Relaxed structures from a DFT study of Hf(NMe2)4 adsorbed on W(110), with half a layer of O in threefold hollows (2×1)

They can include metastable forms and reference structures, such as a clean host or a free molecule. Learned potentials proposed many of the starting structures, and made any amorphous part.

A slab (C8H24HfN4O8W64), relaxed in r2SCAN+rVV10 with the first 32 atoms held:
109
Lattice="10.9511 0 0 -3.6504 10.3248 0 0 0 32" pbc="T T F"
W 0.913 1.291 5
W 3.65 1.291 5
W 6.388 1.291 5
W 9.126 1.291 5
W 0 3.872 5
W 2.738 3.872 5
W 5.476 3.872 5
W 8.213 3.872 5
W -0.913 6.453 5
W 1.825 6.453 5
W 4.563 6.453 5
W 7.301 6.453 5
W -1.825 9.034 5
W 0.913 9.034 5
W 3.65 9.034 5
W 6.388 9.034 5
W 0 0 7.235
W 2.738 0 7.235
W 5.476 0 7.235
W 8.213 0 7.235
W -0.913 2.581 7.235
W 1.825 2.581 7.235
W 4.563 2.581 7.235
W 7.301 2.581 7.235
W -1.825 5.162 7.235
W 0.913 5.162 7.235
W 3.65 5.162 7.235
W 6.388 5.162 7.235
W -2.738 7.744 7.235
W 0 7.744 7.235
W 2.738 7.744 7.235
W 5.476 7.744 7.235
W 9.11 1.313 9.44
W 2.717 3.878 9.449
W 0.907 1.304 9.486
W 3.639 1.304 9.453
W 6.378 1.3 9.497
W -0.012 3.882 9.49
W 5.462 3.88 9.494
W 8.19 3.885 9.451
W -0.935 6.475 9.5
W 1.816 6.472 9.477
W 4.541 6.476 9.511
W 7.277 6.468 9.464
W -1.826 9.043 9.501
W 0.922 9.034 9.476
W 3.655 9.038 9.518
W 6.384 9.042 9.467
W 5.39 0.068 11.645
W 10.867 0.127 11.617
W 3.516 5.22 11.631
W 8.988 5.232 11.64
W 8.233 0.003 11.68
W 1.847 2.557 11.701
W 7.313 2.563 11.706
W 4.464 2.656 11.658
W 9.938 2.666 11.66
W 0.899 5.122 11.696
W 6.361 5.134 11.698
W -0.017 7.698 11.695
W 5.525 7.761 11.727
W -0.89 10.285 11.697
W 8.076 7.791 11.764
W 2.579 7.742 11.89
O 1.382 0.92 12.841
O -0.526 6.035 12.847
O 6.841 0.915 12.853
O 0.416 3.472 12.857
O 5.905 3.483 12.86
O 4.949 6.057 12.942
O -1.339 8.649 12.897
O 4.245 8.759 12.987
N 6.885 7.882 13.834
H 6.662 9.994 14.014
N 2.418 7.437 14.162
H 2.059 5.346 14.339
H 7.291 5.832 14.323
H 2.29 9.556 14.43
H -2.277 6.928 14.532
H 0.732 8.699 14.477
C 7.203 9.169 14.498
H -2.68 9.382 14.461
H 3.938 4.346 14.568
C 7.587 6.836 14.631
H 0.652 6.357 14.669
Hf 4.611 7.42 14.695
C 1.735 6.288 14.787
C 1.79 8.645 14.759
H 8.356 0.175 14.87
H 5.273 3.731 15.527
H 6.885 9.15 15.546
C 4.405 4.404 15.551
H 7.348 6.96 15.695
N 4.804 5.761 15.879
H 1.966 6.254 15.859
H 1.85 8.601 15.853
C 4.521 10.271 15.919
H 7.222 0.43 16.189
N 4.454 8.838 16.159
H 3.69 4.011 16.288
H 8.963 0.421 16.517
H 6.425 5.089 17.048
C 5.548 5.749 17.126
H 5.903 6.744 17.396
C 4.043 8.602 17.533
H 3.834 7.548 17.71
H 3.129 9.168 17.762
H 4.935 5.375 17.96
H 4.809 8.931 18.252

A slab (C8H24HfN4O8W64), relaxed in r2SCAN+rVV10 with the first 32 atoms held:
109
Lattice="10.9511 0 0 -3.6504 10.3248 0 0 0 32" pbc="T T F"
W 0.913 1.291 5
W 3.65 1.291 5
W 6.388 1.291 5
W 9.126 1.291 5
W 0 3.872 5
W 2.738 3.872 5
W 5.476 3.872 5
W 8.213 3.872 5
W -0.913 6.453 5
W 1.825 6.453 5
W 4.563 6.453 5
W 7.301 6.453 5
W -1.825 9.034 5
W 0.913 9.034 5
W 3.65 9.034 5
W 6.388 9.034 5
W 0 0 7.235
W 2.738 0 7.235
W 5.476 0 7.235
W 8.213 0 7.235
W -0.913 2.581 7.235
W 1.825 2.581 7.235
W 4.563 2.581 7.235
W 7.301 2.581 7.235
W -1.825 5.162 7.235
W 0.913 5.162 7.235
W 3.65 5.162 7.235
W 6.388 5.162 7.235
W -2.738 7.744 7.235
W 0 7.744 7.235
W 2.738 7.744 7.235
W 5.476 7.744 7.235
W 9.106 1.297 9.442
W 6.374 9.044 9.446
W 0.899 9.055 9.449
W 0.905 1.296 9.487
W 3.634 1.304 9.455
W 6.374 1.304 9.498
W -0.018 3.889 9.485
W 2.732 3.885 9.469
W 5.45 3.892 9.526
W 8.182 3.887 9.465
W 4.571 6.45 9.526
W -0.907 6.465 9.492
W 1.829 6.458 9.467
W 7.293 6.452 9.484
W -1.831 9.046 9.487
W 3.644 9.042 9.492
W 9.905 2.642 11.616
W 2.642 7.845 11.628
W 8.122 7.863 11.633
W 5.379 0.09 11.651
W 10.862 0.074 11.656
W 1.82 2.541 11.696
W 7.282 2.543 11.704
W 4.442 2.696 11.68
W 0.892 5.126 11.68
W 9.036 5.198 11.747
W 0.021 7.713 11.685
W 5.479 7.701 11.706
W -0.881 10.307 11.703
W 4.59 10.297 11.695
W 3.483 5.197 11.826
W 6.46 5.159 11.823
O 0.377 3.441 12.811
O -1.344 8.672 12.842
O 4.12 8.669 12.845
O 1.333 0.892 12.857
O 6.837 0.883 12.851
O -0.4 6.08 12.896
O 5.916 3.41 13.043
O 5.094 6.109 13.042
N 7.914 5.313 13.565
H 7.492 7.397 13.812
H 8.171 3.25 14.099
N 2.822 5.236 14.171
C 8.01 6.565 14.327
H 3.213 7.328 14.29
H 1.496 6.875 14.393
H 5.476 1.382 14.518
C 8.255 4.247 14.533
Hf 4.843 4.519 14.545
H -1.899 6.843 14.497
H 2.016 3.302 14.595
H 0.846 4.63 14.693
C 2.518 6.588 14.674
C 1.882 4.344 14.883
H 9.29 4.376 14.871
H 5.076 7.622 15.119
H 3.942 0.881 15.255
H 7.492 6.457 15.279
C 4.861 1.467 15.41
H 7.603 4.305 15.415
N 4.564 2.857 15.712
H 2.578 6.608 15.77
H 2.056 4.438 15.959
N 5.43 5.764 16.076
C 5.326 7.217 16.099
H 5.41 0.999 16.24
H 6.273 7.678 16.415
H 4.561 7.55 16.815
H 2.92 2.399 16.963
C 3.883 2.929 16.993
H 3.692 3.962 17.289
H 6.129 4.227 17.341
C 6.034 5.312 17.319
H 7.039 5.745 17.449
H 4.487 2.46 17.784
H 5.441 5.625 18.19

The free adsorbate (C8H24HfN4), relaxed in r2SCAN+rVV10:
37
C8H24HfN4
Hf -0.029 -0.032 0.019
C 1.147 -2.013 1.874
N 0.092 -1.862 0.893
C -0.694 -3.064 0.742
H 0.75 -2.275 2.867
H 1.869 -2.793 1.591
H 1.708 -1.076 1.991
H -0.079 -3.915 0.413
H -1.483 -2.912 0.003
H -1.172 -3.358 1.688
C 0.389 2.75 1.309
N -0.122 1.404 1.459
C -0.624 1.167 2.796
H 1.208 2.957 2.014
H 0.776 2.907 0.299
H -0.393 3.502 1.49
H -0.987 0.14 2.896
H -1.458 1.841 3.042
H 0.154 1.323 3.559
C 2.855 -0.358 -1.171
N 1.576 0.316 -1.196
C 1.517 1.312 -2.245
H 2.878 -1.117 -0.386
H 3.683 0.343 -0.986
H 3.068 -0.863 -2.126
H 0.532 1.787 -2.276
H 2.266 2.106 -2.1
H 1.701 0.872 -3.238
C -1.73 -0.737 -2.286
N -1.71 0.108 -1.108
C -2.882 0.944 -1.015
H -0.818 -1.345 -2.345
H -2.585 -1.43 -2.281
H -1.787 -0.149 -3.214
H -2.828 1.572 -0.124
H -2.983 1.604 -1.891
H -3.804 0.347 -0.955

A slab (C8H24HfN4O8W64), relaxed in rev-vdW-DF2 with the first 32 atoms held:
109
Lattice="10.9873 0 0 -3.6624 10.3589 0 0 0 32.1056" pbc="T T F"
W 0.916 1.295 5.017
W 3.662 1.295 5.017
W 6.409 1.295 5.017
W 9.156 1.295 5.017
W 0 3.885 5.017
W 2.747 3.885 5.017
W 5.494 3.885 5.017
W 8.24 3.885 5.017
W -0.916 6.474 5.017
W 1.831 6.474 5.017
W 4.578 6.474 5.017
W 7.325 6.474 5.017
W -1.831 9.064 5.017
W 0.916 9.064 5.017
W 3.662 9.064 5.017
W 6.409 9.064 5.017
W 0 0 7.259
W 2.747 0 7.259
W 5.494 0 7.259
W 8.24 0 7.259
W -0.916 2.59 7.259
W 1.831 2.59 7.259
W 4.578 2.59 7.259
W 7.325 2.59 7.259
W -1.831 5.179 7.259
W 0.916 5.179 7.259
W 3.662 5.179 7.259
W 6.409 5.179 7.259
W -2.747 7.77 7.259
W 0 7.77 7.259
W 2.747 7.77 7.259
W 5.494 7.77 7.259
W 0.91 1.308 9.514
W 3.65 1.309 9.481
W 6.399 1.303 9.526
W 9.139 1.319 9.468
W -0.013 3.895 9.518
W 2.726 3.892 9.477
W 5.478 3.892 9.523
W 8.215 3.899 9.48
W -0.941 6.497 9.528
W 1.821 6.495 9.506
W 4.557 6.498 9.54
W 7.3 6.491 9.492
W -1.833 9.072 9.529
W 0.925 9.064 9.505
W 3.665 9.065 9.548
W 6.406 9.073 9.496
W 8.258 0.007 11.712
W 5.406 0.071 11.682
W 10.901 0.134 11.651
W 1.848 2.569 11.734
W 7.331 2.576 11.738
W 4.473 2.671 11.695
W 9.966 2.683 11.698
W 0.893 5.141 11.728
W 3.52 5.24 11.67
W 6.375 5.156 11.733
W 9.011 5.256 11.676
W -0.023 7.725 11.727
W -0.896 10.323 11.729
W 5.524 7.784 11.752
W 8.093 7.824 11.81
W 2.577 7.766 11.939
O 1.387 0.925 12.886
O 6.865 0.923 12.896
O 0.42 3.485 12.903
O 5.925 3.497 12.905
O -0.527 6.057 12.892
O -1.339 8.685 12.939
O 4.965 6.081 12.986
O 4.258 8.795 13.03
N 6.941 7.904 13.905
H 6.708 10.023 14.092
N 2.427 7.457 14.217
H 2.106 5.349 14.38
H 7.356 5.842 14.368
H 0.709 8.692 14.534
H -2.655 9.414 14.535
H 2.262 9.584 14.488
H 3.982 4.365 14.644
H -2.239 6.947 14.581
C 7.257 9.192 14.576
H 0.667 6.338 14.711
C 7.653 6.851 14.688
C 1.759 6.289 14.835
Hf 4.637 7.459 14.75
C 1.776 8.656 14.818
H 8.398 0.201 14.904
H 5.345 3.764 15.6
C 4.463 4.433 15.629
H 6.943 9.165 15.633
H 7.422 6.963 15.764
N 4.85 5.8 15.95
H 1.985 6.255 15.917
H 1.835 8.61 15.92
C 4.539 10.334 15.96
H 7.245 0.469 16.224
N 4.464 8.898 16.207
H 3.755 4.031 16.382
H 8.997 0.452 16.569
H 6.471 5.138 17.143
C 5.588 5.805 17.206
H 5.946 6.81 17.468
C 4.052 8.666 17.585
H 3.845 7.605 17.771
H 3.127 9.233 17.813
H 4.965 5.439 18.048
H 4.821 9.006 18.309

A slab (C8H24HfN4O8W64), relaxed in vdW-DF2 with the first 32 atoms held:
109
Lattice="11.2424 0 0 -3.7475 10.5994 0 0 0 32.8512" pbc="T T F"
W 0.937 1.325 5.133
W 3.747 1.325 5.133
W 6.558 1.325 5.133
W 9.369 1.325 5.133
W 0 3.975 5.133
W 2.811 3.975 5.133
W 5.622 3.975 5.133
W 8.431 3.975 5.133
W -0.937 6.625 5.133
W 1.873 6.625 5.133
W 4.684 6.625 5.133
W 7.495 6.625 5.133
W -1.874 9.274 5.133
W 0.937 9.274 5.133
W 3.747 9.274 5.133
W 6.558 9.274 5.133
W 0 0 7.427
W 2.811 0 7.427
W 5.622 0 7.427
W 8.431 0 7.427
W -0.937 2.65 7.427
W 1.873 2.65 7.427
W 4.684 2.65 7.427
W 7.495 2.65 7.427
W -1.874 5.299 7.427
W 0.937 5.299 7.427
W 3.747 5.299 7.427
W 6.558 5.299 7.427
W -2.811 7.95 7.427
W 0 7.95 7.427
W 2.811 7.95 7.427
W 5.622 7.95 7.427
W 0.933 1.339 9.741
W 3.734 1.341 9.703
W 9.349 1.351 9.69
W -0.014 3.984 9.742
W 2.79 3.981 9.703
W 5.606 3.981 9.749
W 8.404 3.99 9.705
W 1.862 6.647 9.729
W 4.662 6.643 9.743
W 7.478 6.64 9.713
W 0.953 9.272 9.733
W 6.567 9.289 9.703
W 6.551 1.334 9.753
W -0.962 6.649 9.756
W -1.872 9.28 9.76
W 3.748 9.282 9.766
W 11.151 0.126 11.918
W 3.59 5.371 11.939
W 5.608 7.932 11.929
W 5.53 0.076 11.954
W 1.912 2.615 12.019
W 7.517 2.627 12.022
W 4.57 2.733 11.973
W 10.187 2.744 11.97
W 0.929 5.249 12.003
W 6.539 5.278 12.018
W 9.2 5.388 11.956
W -0.007 7.893 12.009
W -0.894 10.554 12.007
W 4.726 10.592 11.985
W 8.232 8.003 12.158
W 2.614 7.929 12.286
O 1.409 0.924 13.163
O 7.034 0.928 13.18
O 0.424 3.552 13.179
O 6.055 3.568 13.189
O -0.532 6.182 13.176
O -1.348 8.889 13.217
O 5.119 6.262 13.28
O 4.469 8.981 13.333
N 2.572 7.635 14.584
N 7.282 8.043 14.558
H 2.255 5.521 14.789
H 7.148 10.175 14.757
H 7.778 5.98 14.918
H 2.401 9.768 14.886
H 4.214 4.548 15.043
H 0.859 8.885 14.977
H 0.809 6.492 15.08
H -2.087 7.093 15.061
Hf 4.933 7.662 15.129
H -2.484 9.525 15.078
C 1.893 6.454 15.217
C 1.927 8.847 15.221
C 7.691 9.339 15.202
H 8.795 0.174 15.254
C 8.084 6.972 15.252
H 5.556 3.927 15.995
C 4.689 4.601 16.02
N 5.099 5.981 16.345
H 2.103 6.442 16.294
H 7.938 7.032 16.338
H 2.02 8.791 16.311
H 7.462 9.318 16.274
C 4.806 10.585 16.299
H 7.595 0.482 16.509
N 4.72 9.136 16.582
H 3.98 4.216 16.768
H 9.323 0.466 16.921
H 6.645 5.285 17.629
C 5.793 5.98 17.648
H 6.176 6.969 17.9
C 4.288 8.943 17.98
H 4.075 7.896 18.188
H 3.373 9.518 18.183
H 5.123 5.657 18.459
H 5.053 9.29 18.691

A slab (O8W64), relaxed in rev-vdW-DF2 with the first 32 atoms held:
72
Lattice="10.9873 0 0 -3.6624 10.3589 0 0 0 32.1056" pbc="T T F"
W 0.916 1.295 5.017
W 3.662 1.295 5.017
W 6.409 1.295 5.017
W 9.156 1.295 5.017
W 0 3.885 5.017
W 2.747 3.885 5.017
W 5.494 3.885 5.017
W 8.24 3.885 5.017
W -0.916 6.474 5.017
W 1.831 6.474 5.017
W 4.578 6.474 5.017
W 7.325 6.474 5.017
W -1.831 9.064 5.017
W 0.916 9.064 5.017
W 3.662 9.064 5.017
W 6.409 9.064 5.017
W 0 0 7.259
W 2.747 0 7.259
W 5.494 0 7.259
W 8.24 0 7.259
W -0.916 2.59 7.259
W 1.831 2.59 7.259
W 4.578 2.59 7.259
W 7.325 2.59 7.259
W -1.831 5.179 7.259
W 0.916 5.179 7.259
W 3.662 5.179 7.259
W 6.409 5.179 7.259
W -2.747 7.77 7.259
W 0 7.77 7.259
W 2.747 7.77 7.259
W 5.494 7.77 7.259
W 0.905 1.305 9.528
W 3.644 1.308 9.49
W 6.399 1.305 9.528
W 9.137 1.308 9.49
W -0.01 3.894 9.528
W 2.728 3.897 9.49
W 5.483 3.894 9.528
W 8.222 3.897 9.49
W -0.926 6.484 9.528
W 1.813 6.487 9.49
W 4.568 6.484 9.528
W 7.306 6.487 9.49
W -1.842 9.074 9.528
W 0.897 9.077 9.49
W 3.652 9.074 9.528
W 6.391 9.077 9.49
W 5.391 0.09 11.701
W 10.884 0.09 11.701
W 1.841 2.569 11.748
W 7.335 2.57 11.748
W 4.475 2.68 11.701
W 9.969 2.68 11.7
W 0.925 5.159 11.748
W 6.419 5.159 11.748
W 3.559 5.27 11.7
W 9.053 5.27 11.701
W 0.01 7.749 11.748
W 5.503 7.749 11.748
W 2.644 7.859 11.701
W 8.137 7.859 11.7
W -0.906 10.339 11.748
W 4.588 10.339 11.748
O 1.34 0.916 12.9
O 6.833 0.916 12.9
O 0.424 3.506 12.9
O 5.918 3.506 12.9
O -0.491 6.095 12.9
O 5.002 6.095 12.9
O -1.407 8.685 12.9
O 4.087 8.685 12.9

A slab (C8H24HfN4O8W64), relaxed in rev-vdW-DF2 with the first 32 atoms held:
109
Lattice="10.9873 0 0 -3.6624 10.3589 0 0 0 32.1056" pbc="T T F"
W 0.916 1.295 5.017
W 3.662 1.295 5.017
W 6.409 1.295 5.017
W 9.156 1.295 5.017
W 0 3.885 5.017
W 2.747 3.885 5.017
W 5.494 3.885 5.017
W 8.24 3.885 5.017
W -0.916 6.474 5.017
W 1.831 6.474 5.017
W 4.578 6.474 5.017
W 7.325 6.474 5.017
W -1.831 9.064 5.017
W 0.916 9.064 5.017
W 3.662 9.064 5.017
W 6.409 9.064 5.017
W 0 0 7.259
W 2.747 0 7.259
W 5.494 0 7.259
W 8.24 0 7.259
W -0.916 2.59 7.259
W 1.831 2.59 7.259
W 4.578 2.59 7.259
W 7.325 2.59 7.259
W -1.831 5.179 7.259
W 0.916 5.179 7.259
W 3.662 5.179 7.259
W 6.409 5.179 7.259
W -2.747 7.77 7.259
W 0 7.77 7.259
W 2.747 7.77 7.259
W 5.494 7.77 7.259
W 0.907 1.3 9.516
W 3.645 1.309 9.484
W 6.394 1.308 9.527
W 9.134 1.303 9.471
W -0.02 3.902 9.513
W 2.741 3.9 9.499
W 8.207 3.902 9.494
W -0.911 6.487 9.517
W 1.835 6.48 9.495
W 7.316 6.474 9.515
W -1.837 9.077 9.515
W 0.902 9.086 9.477
W 3.656 9.072 9.521
W 6.393 9.075 9.475
W 5.469 3.907 9.557
W 4.586 6.467 9.558
W 5.392 0.095 11.687
W 10.893 0.082 11.694
W 1.822 2.553 11.729
W 7.3 2.554 11.739
W 4.452 2.708 11.721
W 9.933 2.655 11.653
W 0.891 5.143 11.707
W 0.018 7.742 11.715
W 5.493 7.727 11.741
W 2.65 7.875 11.662
W 8.148 7.896 11.667
W -0.889 10.343 11.737
W 4.6 10.335 11.728
W 9.064 5.224 11.778
W 3.493 5.215 11.875
W 6.473 5.178 11.865
O 1.341 0.898 12.903
O 6.86 0.889 12.896
O 0.38 3.455 12.854
O -0.397 6.102 12.934
O -1.346 8.7 12.887
O 4.134 8.702 12.891
O 5.931 3.424 13.088
O 5.109 6.135 13.095
N 7.948 5.326 13.608
H 7.522 7.416 13.864
H 8.22 3.249 14.118
N 2.827 5.259 14.242
C 8.039 6.576 14.382
H 1.497 6.912 14.435
H 3.228 7.36 14.351
H 5.555 1.404 14.598
C 8.285 4.247 14.571
Hf 4.854 4.535 14.607
H -1.899 6.856 14.561
H 2.008 3.318 14.66
H 0.831 4.66 14.736
C 2.52 6.619 14.733
C 1.87 4.369 14.943
H 9.321 4.384 14.93
H 5.08 7.646 15.207
H 4.025 0.852 15.337
H 7.512 6.46 15.338
H 7.614 4.286 15.45
C 4.928 1.478 15.492
N 4.575 2.863 15.778
H 2.564 6.644 15.838
H 2.027 4.469 16.031
N 5.446 5.775 16.155
C 5.342 7.232 16.189
H 5.492 1.036 16.338
H 6.299 7.696 16.5
H 4.578 7.562 16.92
H 2.914 2.365 17.01
C 3.87 2.923 17.053
H 3.648 3.96 17.346
H 6.145 4.218 17.415
C 6.042 5.311 17.403
H 7.051 5.751 17.551
H 4.477 2.467 17.86
H 5.434 5.613 18.279

A slab (C8H24HfN4O8W64), relaxed in vdW-DF2 with the first 32 atoms held:
109
Lattice="11.2424 0 0 -3.7475 10.5994 0 0 0 32.8512" pbc="T T F"
W 0.937 1.325 5.133
W 3.747 1.325 5.133
W 6.558 1.325 5.133
W 9.369 1.325 5.133
W 0 3.975 5.133
W 2.811 3.975 5.133
W 5.622 3.975 5.133
W 8.431 3.975 5.133
W -0.937 6.625 5.133
W 1.873 6.625 5.133
W 4.684 6.625 5.133
W 7.495 6.625 5.133
W -1.874 9.274 5.133
W 0.937 9.274 5.133
W 3.747 9.274 5.133
W 6.558 9.274 5.133
W 0 0 7.427
W 2.811 0 7.427
W 5.622 0 7.427
W 8.431 0 7.427
W -0.937 2.65 7.427
W 1.873 2.65 7.427
W 4.684 2.65 7.427
W 7.495 2.65 7.427
W -1.874 5.299 7.427
W 0.937 5.299 7.427
W 3.747 5.299 7.427
W 6.558 5.299 7.427
W -2.811 7.95 7.427
W 0 7.95 7.427
W 2.811 7.95 7.427
W 5.622 7.95 7.427
W 0.928 1.331 9.747
W 3.727 1.335 9.7
W 9.346 1.336 9.707
W -0.023 3.999 9.746
W 2.797 3.985 9.703
W 8.399 3.997 9.727
W 1.863 6.64 9.698
W 7.491 6.62 9.745
W -1.881 9.288 9.738
W 0.924 9.298 9.704
W 3.74 9.285 9.749
W 6.536 9.282 9.703
W 6.547 1.337 9.752
W 5.608 3.984 9.771
W -0.929 6.637 9.753
W 4.698 6.621 9.769
W 10.158 2.74 11.938
W 2.709 8.041 11.95
W 8.321 8.093 11.932
W 5.502 0.097 11.964
W 11.135 0.072 11.981
W 1.894 2.608 12.004
W 7.472 2.615 12.024
W 4.554 2.756 11.979
W 0.964 5.271 11.993
W 3.616 5.396 11.964
W 0.037 7.915 11.999
W 5.639 7.902 12.027
W -0.899 10.576 12.016
W 4.718 10.557 12.02
W 9.276 5.327 12.101
W 6.642 5.287 12.168
O 0.438 3.553 13.145
O 1.364 0.917 13.183
O 7.02 0.906 13.176
O -0.39 6.247 13.222
O -1.378 8.888 13.167
O 4.213 8.869 13.191
O 5.961 3.543 13.356
O 5.11 6.141 13.383
N 8.162 5.426 13.997
H 7.834 7.533 14.306
H 8.341 3.33 14.5
C 8.293 6.677 14.812
C 8.462 4.309 14.959
H -1.897 6.905 15
H 6.369 1.829 15.142
Hf 4.816 4.779 15.152
H 9.498 4.391 15.309
H 1.177 6.544 15.271
H 2.804 7.237 15.264
H 0.828 4.188 15.351
N 2.748 5.106 15.368
H 4.936 7.869 15.386
H 2.174 3.061 15.541
C 2.188 6.441 15.683
C 1.809 4.053 15.813
H 7.801 4.367 15.831
H 7.766 6.558 15.756
H 5.176 0.932 16.085
C 5.836 1.813 16.085
N 5.064 3.05 16.281
C 5.342 7.622 16.366
N 5.539 6.164 16.523
H 6.295 8.161 16.476
H 2.127 6.592 16.772
H 6.565 1.674 16.899
H 1.677 4.091 16.905
H 4.657 8.013 17.131
H 3.644 2.17 17.613
C 4.369 2.994 17.587
H 3.835 3.923 17.798
C 6.148 5.883 17.836
H 6.355 4.821 17.951
H 7.097 6.428 17.953
H 5.087 2.83 18.403
H 5.492 6.202 18.659

A slab (O8W64), relaxed in vdW-DF2 with the first 32 atoms held:
72
Lattice="11.2424 0 0 -3.7475 10.5994 0 0 0 32.8512" pbc="T T F"
W 0.937 1.325 5.133
W 3.747 1.325 5.133
W 6.558 1.325 5.133
W 9.369 1.325 5.133
W 0 3.975 5.133
W 2.811 3.975 5.133
W 5.622 3.975 5.133
W 8.431 3.975 5.133
W -0.937 6.625 5.133
W 1.873 6.625 5.133
W 4.684 6.625 5.133
W 7.495 6.625 5.133
W -1.874 9.274 5.133
W 0.937 9.274 5.133
W 3.747 9.274 5.133
W 6.558 9.274 5.133
W 0 0 7.427
W 2.811 0 7.427
W 5.622 0 7.427
W 8.431 0 7.427
W -0.937 2.65 7.427
W 1.873 2.65 7.427
W 4.684 2.65 7.427
W 7.495 2.65 7.427
W -1.874 5.299 7.427
W 0.937 5.299 7.427
W 3.747 5.299 7.427
W 6.558 5.299 7.427
W -2.811 7.95 7.427
W 0 7.95 7.427
W 2.811 7.95 7.427
W 5.622 7.95 7.427
W 3.729 1.338 9.711
W 9.35 1.338 9.712
W 2.792 3.988 9.712
W 8.413 3.988 9.711
W 1.855 6.638 9.711
W 7.476 6.638 9.711
W 0.918 9.287 9.712
W 6.539 9.288 9.711
W 0.929 1.336 9.753
W 6.55 1.335 9.753
W -0.008 3.986 9.753
W 5.614 3.985 9.754
W -0.946 6.636 9.753
W 4.676 6.635 9.753
W -1.882 9.286 9.753
W 3.74 9.284 9.754
W 5.506 0.092 11.974
W 11.127 0.094 11.974
W 1.904 2.622 12.027
W 7.525 2.62 12.027
W 4.57 2.74 11.975
W 10.191 2.744 11.974
W 0.967 5.272 12.027
W 6.588 5.27 12.027
W 3.632 5.391 11.974
W 9.254 5.394 11.974
W 0.03 7.921 12.027
W 5.651 7.92 12.027
W 2.696 8.039 11.976
W 8.316 8.044 11.973
W -0.908 10.571 12.026
W 4.714 10.57 12.027
O 1.376 0.926 13.179
O 6.998 0.925 13.179
O 0.439 3.576 13.179
O 6.06 3.575 13.179
O -0.498 6.225 13.179
O 5.125 6.224 13.179
O -1.435 8.875 13.179
O 4.184 8.874 13.18
